Relaxed surfaces of AgInMo2O8 (P2/c)

Miller indices refer to the conventional cell with roughly a = 10.3 Å, b = 5.8 Å, c = 5.0 Å, beta = 91.0°. A slab's termination, or an adsorbate's site, needn't be the most stable one. Unless it was free, the lattice is the bulk crystal's, which may come from another functional.

A (010) slab (4 Ag, 4 In, 8 Mo and 32 O atoms), relaxed in r2SCAN:
48
Lattice="5.0039 0 0 0.1058 10.2107 0 0 0 25.1577" pbc="T T F"
O 2.127 2.761 6.653
O 0.481 7.45 6.653
O 4.773 1.281 7.301
O 2.838 8.93 7.301
Mo 1.107 2.3 7.918
Mo 1.501 7.91 7.918
Ag 3.806 5.105 8.415
In 3.753 0 8.6
O 0.487 3.77 8.68
O 2.121 6.441 8.68
O 2.057 1.185 9.069
O 0.551 9.025 9.069
O 4.564 1.242 10.344
O 3.048 8.969 10.344
O 3.09 3.602 10.412
O 4.522 6.609 10.412
Ag 1.304 5.105 10.657
In 1.251 0 10.87
Mo 3.831 2.502 11.501
Mo 3.78 7.709 11.501
O 2.361 1.341 12.025
O 0.324 3.433 12.018
O 2.283 6.777 12.018
O 0.247 8.87 12.025
O 4.863 1.341 13.133
O 2.826 3.433 13.14
O 4.785 6.777 13.14
O 2.749 8.87 13.133
Mo 1.33 2.502 13.657
Mo 1.278 7.709 13.657
In 3.753 0 14.288
Ag 3.806 5.105 14.5
O 0.588 3.602 14.745
O 2.02 6.609 14.745
O 2.062 1.242 14.814
O 0.546 8.969 14.814
O 4.559 1.185 16.088
O 3.053 9.025 16.088
O 2.989 3.77 16.478
O 4.623 6.441 16.478
In 1.251 0 16.558
Ag 1.304 5.105 16.742
Mo 3.609 2.3 17.24
Mo 4.003 7.91 17.24
O 2.271 1.281 17.857
O 0.336 8.93 17.857
O 4.629 2.761 18.504
O 2.982 7.45 18.504

A (110) slab (6 Ag, 6 In, 12 Mo and 48 O atoms), relaxed in r2SCAN with the first 42 atoms held:
72
Lattice="5.0039 0 0 0.1058 11.7655 0 0 0 32.0506" pbc="T T F"
Ag 1.304 6.445 11.935
O 2.821 10.891 12.134
O 2.305 8.54 12.158
O 2.003 2.137 12.29
O 3.104 4.968 12.363
In 3.753 0.894 12.515
O 4.807 9.093 13.124
Mo 1.303 10.161 13.114
O 0.499 0.072 13.473
O 4.505 2.832 13.505
Mo 3.806 4.509 13.864
O 0.303 5.577 13.854
In 1.251 2.01 14.463
O 2.005 9.701 14.615
O 3.001 0.767 14.687
O 2.289 3.779 14.843
O 2.805 6.13 14.82
Ag 3.806 8.224 15.042
Mo 1.305 5.581 15.736
O 4.791 4.367 15.869
O 4.507 10.466 15.951
O 0.602 7.108 16.1
O 0.213 1.442 16.181
Mo 3.699 0.228 16.315
Ag 1.304 9.35 17.008
O 2.715 2.029 17.207
O 2.305 11.444 17.231
O 2.003 5.041 17.363
O 3.104 7.873 17.436
In 3.753 3.799 17.587
O 4.701 0.232 18.197
Mo 1.197 1.299 18.187
O 0.499 2.976 18.546
O 4.505 5.737 18.578
Mo 3.806 7.413 18.937
O 0.303 8.481 18.927
In 1.251 4.914 19.536
O 1.899 0.84 19.688
O 3.001 3.671 19.76
O 2.289 6.683 19.916
O 2.805 9.034 19.893
Ag 3.806 11.128 20.115
O 3.302 2.173 7.284
O 4.835 0.152 8.337
Mo 4.023 1.722 8.728
O 0.47 2.852 8.891
O 2.875 9.721 9.708
In 1.339 11.284 9.747
O 2.546 1.038 9.781
O 2.966 3.405 9.847
Ag 3.8 5.457 10.114
Mo 1.425 2.817 10.642
O 4.392 7.548 10.64
O 0.02 1.363 10.816
O 0.684 4.29 11.145
Mo 3.727 9.097 11.139
O 0.272 10.226 11.091
O 4.32 1.518 20.906
Mo 1.382 8.476 20.912
O 4.837 7.348 20.96
O 4.984 4.445 21.235
Mo 3.578 2.991 21.409
O 0.718 10.026 21.411
Ag 1.203 0.351 21.936
O 2.038 2.403 22.204
O 2.458 4.77 22.27
In 3.77 6.29 22.304
O 2.234 7.853 22.342
O 4.534 2.956 23.159
Mo 0.981 4.087 23.322
O 0.169 5.656 23.714
O 1.702 3.635 24.767

A (210) slab (6 Ag, 6 In, 12 Mo and 48 O atoms), relaxed in r2SCAN:
72
Lattice="5.0039 0 0 0.1058 15.5221 0 0 0 25.5744" pbc="T T F"
O 2.083 4.755 6.63
O 1.415 13.872 6.55
O 0.862 7.453 7.092
O 1.792 11.135 7.217
Ag 3.06 3.025 7.626
Mo 1.133 5.731 7.72
Mo 1.252 12.766 7.806
In 1.367 9.242 7.901
O 4.641 4.847 7.988
O 4.532 12.597 8.203
O 3.185 0.969 8.523
O 3.253 8.651 8.514
O 1.972 5.814 9.259
O 2.04 13.411 9.337
O 0.358 9.78 9.607
O 0.352 1.829 9.854
Mo 3.843 0.874 10.107
Ag 3.858 4.738 10.174
Mo 3.82 8.662 10.22
In 3.794 12.56 10.194
O 4.605 14.658 10.304
O 4.55 7.104 10.365
O 2.811 10.722 10.356
O 2.867 2.654 10.62
O 2.297 8.495 11.22
O 2.302 0.419 11.269
O 0.576 12.083 11.273
O 0.627 3.924 11.529
Mo 1.302 10.381 11.504
Mo 1.349 2.37 11.637
Ag 1.379 6.341 11.584
In 1.274 14.244 11.598
O 4.799 9.391 11.911
O 4.844 1.252 12.148
O 3.049 13.17 12.209
O 3.109 5.06 12.501
O 2.001 10.462 13.073
O 2.061 2.352 13.365
O 0.265 14.27 13.426
O 0.311 6.131 13.663
Mo 3.761 13.152 13.937
In 3.836 1.278 13.977
Ag 3.73 9.181 13.99
O 4.483 11.598 14.046
Mo 3.807 5.141 14.07
O 4.533 3.439 14.301
O 2.808 15.103 14.306
O 2.813 7.027 14.354
O 2.243 12.868 14.954
O 2.299 4.8 15.218
O 0.559 8.418 15.209
O 0.505 0.864 15.27
In 1.316 2.962 15.38
Mo 1.29 6.86 15.354
Ag 1.252 10.784 15.4
Mo 1.266 14.648 15.468
O 4.758 13.694 15.72
O 4.752 5.742 15.968
O 3.07 2.111 16.237
O 3.138 9.708 16.316
O 1.857 6.871 17.061
O 1.925 14.553 17.051
O 0.578 2.925 17.372
O 0.469 10.676 17.587
In 3.742 6.28 17.673
Mo 3.858 2.756 17.769
Mo 3.977 9.791 17.854
Ag 2.049 12.498 17.949
O 3.317 4.387 18.358
O 4.247 8.069 18.482
O 3.026 10.767 18.944
O 3.695 1.65 19.024
